Relaxed surfaces of V2O3 (R-3c)

Miller indices refer to the conventional cell with roughly a = 5.0 Å, c = 13.9 Å. A slab's termination, or an adsorbate's site, needn't be the most stable one. Unless it was free, the lattice is the bulk crystal's, which may come from another functional.

A (01-12) slab with H added as an adsorbate (1 H, 12 O and 8 V atoms, net moment 0.5 μB), relaxed in RPBE with the first 10 atoms held:
21
Lattice="4.9827 0 0 0 5.5934 0 0 0 20.5095" pbc="T T F"
O 1.638 1.881 6.079
O 0.853 4.678 6.079
V 2.352 0.154 6.645
V 0.14 2.95 6.645
O 4.055 1.293 7.042
O 3.419 4.089 7.042
V 2.475 2.487 7.753
V 0.016 5.283 7.753
O 1.696 0.643 8.39
O 0.796 3.439 8.39
O 3.32 2.534 9.648
O 4.19 5.355 9.619
V 2.511 0.756 10.2
V 4.965 3.506 10.26
O 0.946 1.916 11.023
O 1.596 4.725 10.962
V 4.933 0.21 11.341
V 2.593 3.113 11.375
O 4.151 4.133 11.97
O 3.364 1.276 12.141
H 2.879 0.8 12.834

A (01-12) slab (12 O and 8 V atoms), relaxed in RPBE with the first 10 atoms held:
20
Lattice="4.9827 0 0 0 5.5934 0 0 0 20.5095" pbc="T T F"
O 1.638 1.881 6.079
O 0.853 4.678 6.079
V 2.352 0.154 6.645
V 0.14 2.95 6.645
O 4.055 1.293 7.042
O 3.419 4.089 7.042
V 2.475 2.487 7.753
V 0.016 5.283 7.753
O 1.696 0.643 8.39
O 0.796 3.439 8.39
O 3.287 2.545 9.62
O 4.191 5.343 9.619
V 2.51 0.701 10.255
V 4.967 3.496 10.257
O 0.931 1.895 10.969
O 1.567 4.689 10.972
V 4.846 0.234 11.366
V 2.632 3.03 11.365
O 3.349 1.307 11.931
O 4.13 4.102 11.93
